Relaxed structures from a DFT study of interstitial H in amorphous InGaZnO4

They can include metastable forms and reference structures, such as a clean host or a free molecule. Learned potentials proposed many of the starting structures, and made any amorphous part.

A periodic cell (24 Ga, 1 H, 24 In, 96 O and 24 Zn atoms, charge +1), relaxed in r2SCAN:
169
Lattice="12.8387 0 0 0 12.8387 0 0 0 12.8387" pbc="T T T"
O 3.637 3.176 0.05
In 12.615 12.643 0.095
O 2.379 6.076 0.177
O 12.566 9.337 0.333
O 6.692 3.746 0.418
In 6.63 12.184 0.417
O 9.693 6.295 0.524
O 7.173 9.962 0.498
Zn 3.164 10.502 0.498
Zn 11.406 2.814 0.611
In 8.405 8.011 0.623
In 0.781 7.612 0.741
In 1.667 2.329 0.818
Ga 5.274 2.726 0.936
H 10.774 9.29 0.911
O 2.731 8.546 1.005
Zn 9.517 11.448 1.011
O 4.936 6.135 1.099
O 5.485 0.941 1.187
O 9.866 9.451 1.263
O 4.828 11.122 1.45
Zn 8.421 3.665 1.481
O 1.341 11.529 1.518
O 12.636 1.544 1.567
Ga 3.4 5.168 1.591
O 11.299 11.915 1.587
Zn 10.929 5.91 1.999
Zn 12.618 10.382 2.039
O 8.038 12.244 2.016
O 1.958 3.963 2.136
O 10.541 3.973 2.096
O 12.772 6.582 2.348
Zn 4.295 12.74 2.337
O 2.691 1.159 2.384
O 4.657 3.612 2.517
O 7.537 8.101 2.548
In 6.273 9.841 2.49
Zn 6.043 6.718 2.685
O 7.633 5.241 2.789
Ga 3.084 8.127 2.831
O 7.598 2.369 2.862
Zn 11.719 0.472 2.977
Ga 1.734 12.496 3.043
O 2.841 6.289 3.076
O 4.834 8.442 3.198
Zn 9.717 8.689 3.201
Ga 8.316 0.739 3.256
O 10.146 6.829 3.508
O 1.696 9.083 3.526
O 11.683 9.473 3.483
In 0.822 5.121 3.623
O 10.14 1.391 3.683
In 3.072 2.774 3.674
In 6.375 3.838 3.731
Ga 10.623 3.208 3.756
Zn 0.033 8.028 3.875
O 3.234 11.882 4.001
Ga 8.802 5.809 4.115
O 0.341 12.779 4.142
O 12.334 3.593 4.347
O 5.383 5.732 4.375
O 6.18 10.46 4.48
O 9.334 4.102 4.768
O 9.15 9.57 4.802
O 2.393 4.322 4.859
O 8.184 12.714 4.867
O 4.379 1.853 4.992
Ga 3.576 5.79 4.957
Zn 2.211 10.267 4.951
O 0.162 6.571 5.057
Zn 4.931 9.005 5.157
In 11.086 10.172 5.37
O 3.376 7.528 5.518
Zn 4.191 12.774 5.494
O 8.201 6.488 5.741
Ga 7.169 11.415 5.689
Zn 9.754 0.709 5.776
O 6.717 3.806 5.811
Zn 7.926 8.539 5.76
O 10.981 12.152 5.871
O 0.567 10.362 6.045
Ga 8.513 3.377 6.284
O 3.654 10.112 6.347
In 0.146 12.437 6.274
In 12.476 3.282 6.405
In 6.173 6.02 6.436
O 6.146 8.139 6.43
O 10.573 2.525 6.539
O 5.872 12.574 6.526
In 4.792 3.037 6.64
O 4.196 5.054 6.739
Ga 12.766 6.435 6.819
O 0.555 1.536 6.861
O 2.624 12.674 6.878
O 8.383 1.604 7.021
O 0.762 4.788 7.21
O 11.208 9.162 7.181
O 7.75 10.342 7.157
Zn 9.3 6.168 7.421
In 2.969 8.243 7.377
O 11.202 5.826 7.626
Ga 6.822 0.857 7.67
O 0.8 7.793 7.719
Ga 3.107 11.166 7.802
Ga 2.037 1.28 7.899
O 3.116 2.71 7.862
O 8.647 4.319 7.884
Ga 0.058 9.719 7.922
Zn 9.485 9.501 7.962
Zn 6.41 9.195 8.143
O 5.973 2.407 8.206
In 2.49 4.629 8.324
O 8.656 7.748 8.311
O 12.556 11.562 8.291
In 9.944 2.348 8.539
O 2.033 9.833 8.549
O 6.143 5.976 8.603
O 2.932 6.588 8.806
O 4.622 8.646 8.862
O 11.866 3.205 9.192
Ga 11.698 5.053 9.24
In 6.942 3.967 9.318
O 7.043 12.83 9.25
Ga 4.702 6.832 9.391
O 3.791 11.688 9.421
O 10.22 0.517 9.506
O 1.407 0.779 9.539
O 9.888 10.614 9.563
Ga 11.333 11.923 9.568
Ga 1.006 7.588 9.652
O 0.477 5.808 9.76
O 12.583 8.988 9.839
O 8.617 2.704 10.136
O 7.151 9.382 10.085
Zn 5.323 12.735 10.095
In 8.08 7.362 10.238
O 2.24 3.701 10.343
Zn 3.411 9.83 10.268
In 8.04 11.346 10.253
O 10.453 5.403 10.54
In 0.243 2.161 10.658
O 5.317 3.911 10.659
O 7.699 5.354 10.832
Zn 10.965 9.514 10.846
Ga 2.538 12.779 10.819
O 4.024 1.093 10.873
Ga 3.846 2.926 11.009
O 1.993 8.172 11.124
O 4.489 6.511 11.162
O 11.965 11.331 11.262
In 9.492 1.246 11.445
Zn 9.14 4.199 11.407
O 9.774 8.136 11.404
O 6.107 11.448 11.392
Zn 0.677 9.955 11.464
In 1.19 5.112 11.625
O 2.307 11.076 11.598
O 11.538 1.297 11.829
Ga 6.2 9.45 11.775
Ga 10.755 6.619 11.892
O 4.393 9.23 11.912
O 1.464 0.873 12.125
O 6.912 7.584 12.066
O 8.683 12.288 12.122
In 5.998 5.426 12.174
O 12.503 6.478 12.269
Ga 3.475 7.588 12.278
O 0.247 3.461 12.39
O 9.498 2.908 12.792

A periodic cell (24 Ga, 1 H, 24 In, 96 O and 24 Zn atoms, charge +1), relaxed in HSE06:
169
Lattice="12.8387 0 0 0 12.8387 0 0 0 12.8387" pbc="T T T"
O 3.634 3.159 0.045
O 2.382 6.073 0.147
In 12.61 12.655 0.125
O 12.581 9.322 0.345
O 6.681 3.742 0.418
Zn 3.292 10.44 0.416
In 6.628 12.19 0.43
O 9.718 6.327 0.528
O 7.179 9.971 0.515
Zn 11.4 2.82 0.61
In 8.411 8.005 0.649
In 0.788 7.604 0.75
In 1.66 2.335 0.819
Ga 5.266 2.72 0.933
H 10.765 9.281 0.908
O 2.74 8.526 0.984
Zn 9.498 11.451 1.01
O 4.936 6.109 1.08
O 5.47 0.935 1.176
O 9.869 9.444 1.273
Zn 8.41 3.642 1.477
O 4.845 11.119 1.459
O 1.25 11.593 1.549
O 12.631 1.565 1.572
Ga 3.39 5.176 1.576
O 11.267 11.933 1.59
Zn 10.926 5.902 2.01
Zn 12.585 10.392 2.04
O 8.033 12.269 2.008
O 1.963 3.972 2.124
O 10.53 3.968 2.103
O 12.782 6.577 2.35
Zn 4.267 12.736 2.323
O 2.678 1.181 2.388
O 4.665 3.601 2.518
O 7.516 8.087 2.538
In 6.276 9.826 2.494
Zn 6.034 6.703 2.676
O 7.631 5.23 2.807
Ga 3.089 8.126 2.816
O 7.589 2.363 2.869
Zn 11.712 0.481 2.977
O 2.845 6.292 3.06
Ga 1.701 12.537 3.055
O 4.83 8.446 3.191
Zn 9.762 8.678 3.215
Ga 8.312 0.741 3.264
O 10.134 6.811 3.513
O 1.716 9.078 3.525
O 11.699 9.469 3.513
In 0.819 5.121 3.619
O 10.13 1.399 3.693
In 3.082 2.788 3.663
In 6.373 3.834 3.725
Ga 10.613 3.212 3.763
Zn 0.067 8.027 3.888
O 3.209 11.912 3.995
Ga 8.796 5.796 4.13
O 0.329 12.836 4.172
O 12.325 3.604 4.344
O 5.375 5.722 4.367
O 6.201 10.437 4.474
O 9.332 4.093 4.787
O 2.383 4.328 4.831
O 9.168 9.549 4.804
Ga 3.572 5.787 4.949
Zn 2.204 10.284 4.946
O 8.184 12.706 4.864
O 4.357 1.874 5.001
O 0.16 6.556 5.064
Zn 4.927 8.995 5.157
In 11.076 10.176 5.383
O 3.371 7.516 5.524
Zn 4.172 12.8 5.502
O 8.192 6.478 5.747
Zn 7.914 8.536 5.743
Ga 7.161 11.415 5.684
Zn 9.754 0.71 5.772
O 6.707 3.801 5.795
O 10.974 12.145 5.879
O 0.565 10.388 6.05
Ga 8.489 3.379 6.292
O 3.646 10.101 6.34
In 0.124 12.444 6.285
In 12.494 3.255 6.379
In 6.159 6.011 6.417
O 6.141 8.119 6.42
O 5.881 12.588 6.508
O 10.598 2.518 6.558
In 4.787 3.039 6.643
O 4.185 5.037 6.71
Ga 12.764 6.421 6.826
O 0.565 1.525 6.876
O 2.647 12.678 6.904
O 8.389 1.608 7.018
O 7.745 10.324 7.137
O 0.736 4.762 7.225
O 11.208 9.191 7.193
Zn 9.288 6.171 7.436
In 2.967 8.23 7.374
O 11.199 5.849 7.648
Ga 6.828 0.857 7.667
O 0.797 7.785 7.718
Ga 3.11 11.153 7.796
Ga 2.043 1.275 7.916
O 3.112 2.711 7.859
O 8.641 4.315 7.884
Ga 0.062 9.734 7.921
Zn 9.48 9.508 7.98
Zn 6.425 9.166 8.141
O 5.986 2.414 8.185
In 2.48 4.619 8.311
O 8.641 7.751 8.339
O 12.553 11.572 8.3
In 9.953 2.354 8.537
O 2.03 9.821 8.524
O 6.115 5.925 8.564
O 2.942 6.564 8.779
O 4.627 8.619 8.847
O 11.85 3.213 9.24
Ga 11.7 5.058 9.246
O 7.026 12.808 9.236
In 6.938 3.968 9.311
Ga 4.704 6.806 9.366
O 3.789 11.656 9.418
O 10.249 0.543 9.519
O 1.406 0.794 9.558
Ga 0.996 7.6 9.645
O 9.877 10.64 9.576
Ga 11.336 11.932 9.581
O 0.473 5.824 9.768
O 12.597 9.006 9.845
O 8.622 2.705 10.123
O 7.163 9.395 10.099
Zn 5.308 12.707 10.098
Zn 3.41 9.804 10.249
O 2.263 3.727 10.335
In 8.111 7.383 10.273
In 8.032 11.36 10.267
O 10.464 5.42 10.553
In 0.219 2.145 10.673
O 5.334 3.889 10.669
O 7.69 5.372 10.816
Zn 10.973 9.532 10.837
Ga 2.526 12.787 10.841
O 4.011 1.09 10.855
Ga 3.846 2.925 11.006
O 4.526 6.517 11.145
O 2.032 8.185 11.08
O 11.974 11.344 11.272
In 9.497 1.261 11.442
Zn 9.141 4.208 11.376
O 9.803 8.142 11.401
O 6.114 11.452 11.414
Zn 0.684 9.97 11.485
In 1.189 5.105 11.611
O 2.328 11.079 11.612
Ga 6.226 9.449 11.786
O 11.531 1.293 11.851
Ga 10.777 6.632 11.898
O 4.418 9.213 11.908
O 1.45 0.877 12.137
O 6.945 7.596 12.08
O 8.674 12.316 12.11
In 6.001 5.408 12.161
Ga 3.477 7.567 12.249
O 12.526 6.484 12.268
O 0.258 3.459 12.376
O 9.498 2.923 12.774

A periodic cell (24 Ga, 24 In, 96 O and 24 Zn atoms), relaxed in r2SCAN:
168
Lattice="12.8387 0 0 0 12.8387 0 0 0 12.8387" pbc="T T T"
O 3.63 3.199 0.066
O 12.564 9.313 0.106
In 12.672 12.595 0.147
O 2.393 6.08 0.186
In 6.553 12.195 0.41
O 6.698 3.759 0.451
O 9.69 6.285 0.549
O 7.146 10.001 0.51
Zn 11.414 2.793 0.635
Zn 3.04 10.574 0.583
In 0.782 7.642 0.709
In 8.486 8.087 0.659
In 1.665 2.317 0.842
Ga 5.266 2.748 0.949
O 2.721 8.558 1.01
Zn 9.36 11.389 1.03
O 4.941 6.128 1.123
O 5.433 0.961 1.177
O 9.792 9.512 1.431
O 1.44 11.593 1.396
Zn 8.431 3.679 1.51
O 4.8 11.134 1.466
O 11.197 11.943 1.537
O 12.639 1.52 1.594
Ga 3.397 5.162 1.597
Zn 11.746 10.039 1.705
Zn 10.92 5.948 2.036
O 7.928 12.262 2.044
O 1.942 3.97 2.144
O 10.555 3.986 2.115
O 12.774 6.634 2.347
Zn 4.251 12.753 2.338
O 2.66 1.159 2.422
O 4.636 3.611 2.538
In 6.259 9.859 2.504
O 7.498 8.099 2.561
Zn 6.048 6.722 2.697
O 7.633 5.225 2.822
Ga 3.091 8.121 2.829
O 7.59 2.37 2.886
Zn 11.692 0.409 2.974
Ga 1.692 12.427 3.002
O 2.847 6.282 3.09
O 4.832 8.442 3.215
Ga 8.289 0.733 3.278
Zn 9.565 8.697 3.258
O 10.111 6.84 3.55
O 11.618 9.429 3.539
In 0.814 5.148 3.616
O 1.741 9.054 3.582
O 10.133 1.381 3.687
In 3.046 2.765 3.697
In 6.359 3.831 3.747
Ga 10.631 3.195 3.76
Zn 0.063 8.075 3.881
O 3.203 11.869 4.004
O 0.328 12.749 4.128
Ga 8.798 5.787 4.151
O 12.336 3.604 4.355
O 5.381 5.722 4.393
O 6.159 10.469 4.501
O 9.346 4.082 4.791
O 2.372 4.324 4.866
O 9.084 9.592 4.894
O 8.198 12.693 4.886
O 4.381 1.842 4.996
Ga 3.57 5.777 4.965
Zn 2.217 10.271 4.965
O 0.158 6.584 5.061
Zn 4.944 8.988 5.173
In 11.053 10.158 5.394
Zn 4.203 12.749 5.478
O 3.411 7.501 5.565
Ga 7.2 11.373 5.706
Zn 9.766 0.708 5.777
O 6.719 3.789 5.827
O 8.195 6.452 5.787
Zn 7.955 8.494 5.885
O 10.982 12.143 5.878
O 0.573 10.345 6.067
Ga 8.514 3.365 6.301
In 0.151 12.418 6.259
In 12.483 3.281 6.407
O 3.665 10.099 6.36
In 6.153 6.008 6.454
O 6.145 8.13 6.473
O 5.884 12.562 6.522
O 10.588 2.512 6.562
In 4.803 3.006 6.655
O 4.192 5.017 6.744
O 0.556 1.525 6.844
Ga 12.774 6.431 6.824
O 2.619 12.667 6.864
O 8.393 1.593 7.031
O 0.767 4.782 7.224
O 11.206 9.156 7.205
O 7.753 10.351 7.231
In 2.974 8.246 7.402
Zn 9.305 6.142 7.461
O 11.212 5.816 7.642
Ga 6.833 0.835 7.67
O 0.81 7.785 7.73
Ga 3.112 11.168 7.796
Ga 2.031 1.269 7.89
O 3.116 2.694 7.863
O 8.656 4.296 7.907
Ga 0.059 9.718 7.937
Zn 9.526 9.486 8.071
O 5.985 2.386 8.225
Zn 6.408 9.21 8.181
In 2.508 4.623 8.323
O 8.665 7.734 8.338
O 12.548 11.562 8.292
In 9.95 2.328 8.56
O 6.13 5.94 8.609
O 2.047 9.842 8.569
O 2.951 6.58 8.816
O 4.635 8.644 8.892
O 11.866 3.198 9.224
In 6.952 3.956 9.341
Ga 11.705 5.047 9.262
O 7.078 12.834 9.259
Ga 4.715 6.823 9.411
O 3.841 11.714 9.379
O 10.235 0.506 9.537
O 1.413 0.784 9.538
Ga 11.338 11.896 9.59
Ga 0.999 7.585 9.665
O 9.92 10.58 9.676
O 0.48 5.805 9.78
O 12.591 8.995 9.839
O 7.168 9.367 10.117
Zn 5.348 12.762 10.086
O 8.632 2.698 10.163
O 2.272 3.723 10.344
In 8.129 7.376 10.29
Zn 3.524 9.881 10.27
In 8.048 11.338 10.277
O 10.452 5.415 10.553
In 0.224 2.129 10.687
O 5.35 3.904 10.7
O 7.714 5.36 10.841
Ga 2.558 12.813 10.819
O 4.046 1.113 10.871
Ga 3.859 2.945 11.028
O 1.99 8.144 11.14
Zn 11.081 9.547 11.106
O 4.518 6.51 11.183
Zn 0.791 9.99 11.343
O 12.051 11.372 11.261
Zn 9.152 4.199 11.427
O 9.813 8.144 11.441
O 6.086 11.443 11.374
In 9.505 1.235 11.482
In 1.207 5.099 11.641
O 2.385 11.096 11.551
Ga 6.211 9.432 11.804
O 11.544 1.275 11.884
Ga 10.765 6.611 11.93
O 4.411 9.21 11.914
O 1.478 0.895 12.118
O 6.966 7.59 12.124
O 8.632 12.307 12.14
In 6.034 5.452 12.207
O 12.507 6.423 12.31
Ga 3.48 7.596 12.281
O 0.257 3.448 12.4
O 9.502 2.912 12.817

A periodic cell (24 Ga, 1 H, 24 In, 96 O and 24 Zn atoms, charge -1), relaxed in r2SCAN:
169
Lattice="12.8387 0 0 0 12.8387 0 0 0 12.8387" pbc="T T T"
O 2.422 6.1 0.134
O 12.434 9.402 0.142
In 12.631 12.597 0.151
O 6.667 3.769 0.411
O 9.798 6.541 0.397
In 6.584 12.271 0.353
O 7.13 10.023 0.534
Zn 3.087 10.58 0.471
Zn 11.374 2.829 0.607
In 0.746 7.743 0.677
In 1.616 2.368 0.819
In 8.439 8.148 0.763
Ga 5.213 2.769 0.87
Zn 9.344 11.304 0.901
O 2.69 8.584 0.969
O 5.423 0.995 1.141
O 4.945 6.175 1.082
O 1.501 11.644 1.29
O 4.772 11.183 1.393
Zn 8.386 3.652 1.497
O 11.171 11.915 1.516
O 12.602 1.542 1.568
Ga 3.392 5.228 1.576
O 9.688 9.467 1.746
Zn 11.605 10.003 1.878
O 7.991 12.299 1.941
Zn 10.865 6.054 1.971
O 1.912 4.032 2.075
O 10.544 4.066 2.067
O 12.728 6.731 2.307
Zn 4.236 12.788 2.286
O 2.63 1.205 2.373
O 4.574 3.661 2.438
In 6.182 9.894 2.447
O 7.395 8.095 2.594
Zn 5.992 6.726 2.703
O 7.605 5.187 2.799
Ga 3.04 8.153 2.814
Zn 11.658 0.395 2.93
O 7.559 2.355 2.859
Ga 1.687 12.443 2.927
O 2.802 6.314 3.039
Ga 8.309 0.727 3.215
O 4.779 8.478 3.187
In 0.772 5.224 3.545
O 10.027 6.827 3.523
Zn 9.34 8.661 3.505
O 1.686 9.121 3.505
O 10.133 1.41 3.618
In 2.988 2.819 3.635
Ga 10.639 3.223 3.695
In 6.288 3.796 3.696
O 11.559 9.499 3.739
Zn 0.023 8.161 3.932
O 3.201 11.944 3.956
O 0.315 12.747 4.046
Ga 8.748 5.752 4.156
O 12.354 3.62 4.262
O 5.329 5.691 4.33
O 6.072 10.614 4.379
O 9.358 4.048 4.769
O 2.3 4.352 4.817
O 8.25 12.659 4.807
O 4.39 1.968 4.897
Ga 3.533 5.766 4.949
Zn 2.306 10.278 4.889
O 0.104 6.608 5.021
Zn 5.084 9 5.116
O 8.932 9.491 5.171
Zn 4.208 0.035 5.388
O 3.328 7.487 5.47
In 10.849 10.111 5.595
Ga 7.115 11.443 5.629
Zn 9.786 0.715 5.712
O 6.687 3.778 5.768
O 8.172 6.354 5.802
O 10.973 12.121 5.878
O 0.767 10.414 6.067
Ga 8.453 3.366 6.24
O 3.746 10.039 6.239
In 0.144 12.4 6.168
In 12.575 3.228 6.295
In 6.142 6.046 6.387
O 5.892 12.768 6.377
O 10.71 2.416 6.493
O 6.074 8.118 6.499
In 4.805 3.02 6.641
Zn 7.976 8.657 6.615
O 0.72 1.488 6.675
O 4.18 5.029 6.699
Ga 12.796 6.499 6.795
O 2.852 12.71 6.939
O 8.423 1.606 6.966
O 0.721 4.788 7.18
O 11.482 9.01 7.215
O 7.4 10.541 7.228
Zn 9.333 6.084 7.375
In 3.12 8.195 7.351
Ga 6.863 0.851 7.646
O 11.249 5.957 7.692
O 1 7.754 7.671
Ga 3.322 11.126 7.675
Ga 2.072 1.25 7.882
O 3.122 2.712 7.857
O 8.731 4.247 7.85
Ga 0.297 9.773 7.859
O 6.021 2.415 8.188
O 12.624 11.587 8.222
In 2.452 4.618 8.302
O 8.839 7.753 8.26
Zn 6.024 9.787 8.324
In 9.995 2.326 8.467
O 2.19 9.901 8.517
O 6.201 5.89 8.563
O 3.01 6.514 8.82
O 4.634 8.526 8.906
Zn 10.493 8.791 8.859
O 4.578 11.198 8.993
O 11.939 3.171 9.103
O 7.143 0.045 9.246
Ga 11.784 5.016 9.191
In 6.994 3.953 9.311
Ga 4.777 6.73 9.38
O 10.333 0.54 9.499
O 1.379 0.793 9.513
Ga 11.405 11.889 9.52
Ga 1.081 7.576 9.6
O 10.044 10.597 9.636
O 0.554 5.791 9.722
O 12.672 8.991 9.702
Zn 5.373 12.664 10.024
O 8.683 2.742 10.089
O 7.167 9.425 10.091
In 8.083 7.444 10.19
Zn 3.575 9.814 10.202
In 8.162 11.345 10.18
O 2.253 3.689 10.314
O 3.998 1.036 10.645
O 10.624 5.246 10.591
In 0.16 2.153 10.657
O 5.361 3.883 10.659
O 7.751 5.402 10.797
O 10.102 8.073 10.805
Ga 2.442 0.06 10.891
Ga 3.864 2.904 10.92
O 2.034 8.202 11.085
O 4.583 6.528 11.171
Zn 0.759 9.997 11.197
O 12.192 11.446 11.203
In 9.489 1.294 11.413
Zn 9.18 4.229 11.39
O 2.455 11.124 11.357
O 6.073 11.441 11.376
In 1.227 5.11 11.615
Zn 10.886 9.836 11.608
Ga 10.859 6.676 11.736
Ga 6.234 9.502 11.787
O 11.509 1.312 11.892
O 4.43 9.22 11.929
O 8.494 12.474 12.021
O 1.411 0.948 12.119
O 7.058 7.65 12.094
In 6.077 5.477 12.184
O 12.591 6.523 12.209
Ga 3.5 7.602 12.257
H 9.506 10.3 12.295
O 0.222 3.486 12.364
O 9.46 2.951 12.801
O 3.595 3.091 12.787

A periodic cell (24 Ga, 1 H, 24 In, 96 O and 24 Zn atoms, charge -1), relaxed in HSE06:
169
Lattice="12.8387 0 0 0 12.8387 0 0 0 12.8387" pbc="T T T"
O 2.434 6.096 0.102
O 12.442 9.385 0.152
In 12.632 12.603 0.163
O 6.662 3.769 0.407
O 9.818 6.578 0.402
In 6.594 12.274 0.367
Zn 3.072 10.581 0.475
Zn 11.379 2.836 0.608
O 7.118 10.038 0.552
In 0.744 7.727 0.68
In 1.619 2.37 0.812
In 8.443 8.162 0.77
Ga 5.218 2.761 0.867
Zn 9.355 11.31 0.94
O 2.677 8.569 0.954
O 5.431 0.989 1.138
O 4.954 6.144 1.068
O 1.495 11.662 1.302
O 4.76 11.178 1.397
Zn 8.38 3.64 1.488
O 11.191 11.911 1.525
O 12.612 1.549 1.567
Ga 3.389 5.234 1.558
O 9.689 9.465 1.757
Zn 11.61 9.998 1.895
O 8.008 12.331 1.932
Zn 10.859 6.047 1.978
O 1.925 4.032 2.058
O 10.552 4.055 2.078
O 12.74 6.712 2.303
Zn 4.231 12.788 2.277
O 2.628 1.218 2.371
O 4.59 3.644 2.439
In 6.156 9.879 2.441
O 7.385 8.094 2.577
Zn 5.993 6.713 2.691
O 7.616 5.177 2.811
Ga 3.038 8.146 2.8
Zn 11.666 0.402 2.932
O 7.561 2.355 2.86
Ga 1.684 12.466 2.933
O 2.805 6.312 3.019
Ga 8.314 0.735 3.223
O 4.772 8.468 3.176
In 0.78 5.214 3.538
O 10.019 6.805 3.531
Zn 9.324 8.633 3.505
O 1.7 9.11 3.512
O 10.137 1.408 3.624
In 3.007 2.827 3.618
Ga 10.643 3.218 3.703
In 6.296 3.799 3.683
O 11.58 9.482 3.755
Zn 0.045 8.143 3.943
O 3.192 11.961 3.958
O 0.317 12.759 4.056
Ga 8.756 5.724 4.171
O 12.356 3.621 4.268
O 5.329 5.679 4.318
O 6.077 10.599 4.362
O 9.364 4.022 4.784
O 2.305 4.352 4.785
O 8.239 12.659 4.806
O 4.359 1.972 4.911
Ga 3.539 5.76 4.939
Zn 2.305 10.288 4.888
O 0.117 6.58 5.023
Zn 5.083 8.989 5.115
O 8.952 9.447 5.179
Zn 4.181 0.054 5.41
O 3.326 7.471 5.474
In 10.84 10.099 5.585
Ga 7.083 11.455 5.618
Zn 9.786 0.705 5.717
O 6.676 3.756 5.745
O 8.17 6.301 5.816
O 10.967 12.101 5.864
O 0.787 10.447 6.088
Ga 8.428 3.37 6.247
O 3.743 10.025 6.242
In 0.12 12.402 6.173
In 12.592 3.201 6.282
In 6.136 6.024 6.371
O 5.894 12.787 6.37
O 10.745 2.387 6.517
O 6.081 8.076 6.463
In 4.803 3.013 6.637
Zn 7.956 8.656 6.619
O 0.733 1.469 6.676
O 4.178 5.006 6.67
Ga 12.818 6.46 6.795
O 8.432 1.611 6.966
O 2.878 12.709 6.981
O 0.727 4.749 7.187
O 11.477 9.058 7.228
O 7.363 10.528 7.196
In 3.111 8.183 7.344
Zn 9.336 6.086 7.392
Ga 6.87 0.856 7.644
O 11.261 5.944 7.685
O 0.994 7.738 7.662
Ga 3.315 11.105 7.678
Ga 2.075 1.248 7.893
O 3.125 2.707 7.854
O 8.732 4.237 7.851
Ga 0.289 9.797 7.864
O 6.037 2.426 8.167
O 12.612 11.605 8.237
In 2.466 4.608 8.292
O 8.835 7.753 8.285
Zn 6.018 9.817 8.357
In 9.998 2.339 8.465
O 6.167 5.841 8.53
O 2.183 9.883 8.509
O 3.023 6.497 8.79
O 4.636 8.513 8.878
Zn 10.476 8.832 8.862
O 4.559 11.182 9.007
O 7.124 0.019 9.227
O 11.915 3.186 9.151
Ga 11.783 5.027 9.199
In 6.989 3.958 9.306
Ga 4.78 6.723 9.356
O 10.36 0.578 9.519
O 1.371 0.824 9.527
Ga 11.394 11.902 9.535
Ga 1.069 7.587 9.583
O 10.02 10.633 9.649
O 0.549 5.805 9.722
O 12.677 9.004 9.696
Zn 5.36 12.649 10.034
O 8.682 2.754 10.081
O 7.171 9.448 10.106
In 8.108 7.479 10.223
Zn 3.555 9.793 10.199
In 8.15 11.368 10.221
O 2.295 3.728 10.306
O 3.985 1.036 10.64
O 10.614 5.295 10.582
In 0.122 2.136 10.669
O 5.381 3.862 10.671
O 7.734 5.432 10.784
O 10.113 8.104 10.826
Ga 2.429 0.07 10.898
Ga 3.87 2.904 10.919
O 2.053 8.205 11.046
O 4.609 6.54 11.152
Zn 0.749 10.003 11.195
O 12.18 11.454 11.22
In 9.488 1.324 11.415
Zn 9.178 4.255 11.359
O 2.442 11.133 11.356
O 6.081 11.451 11.397
In 1.234 5.107 11.595
Zn 10.882 9.858 11.637
Ga 10.875 6.702 11.743
Ga 6.234 9.511 11.8
O 11.497 1.31 11.918
O 4.433 9.215 11.922
O 8.476 12.524 12.012
O 1.398 0.949 12.124
O 7.081 7.678 12.101
In 6.067 5.458 12.165
O 12.607 6.522 12.202
Ga 3.495 7.6 12.225
O 0.241 3.484 12.343
H 9.479 10.335 12.301
O 9.469 2.987 12.78
O 3.602 3.071 12.784
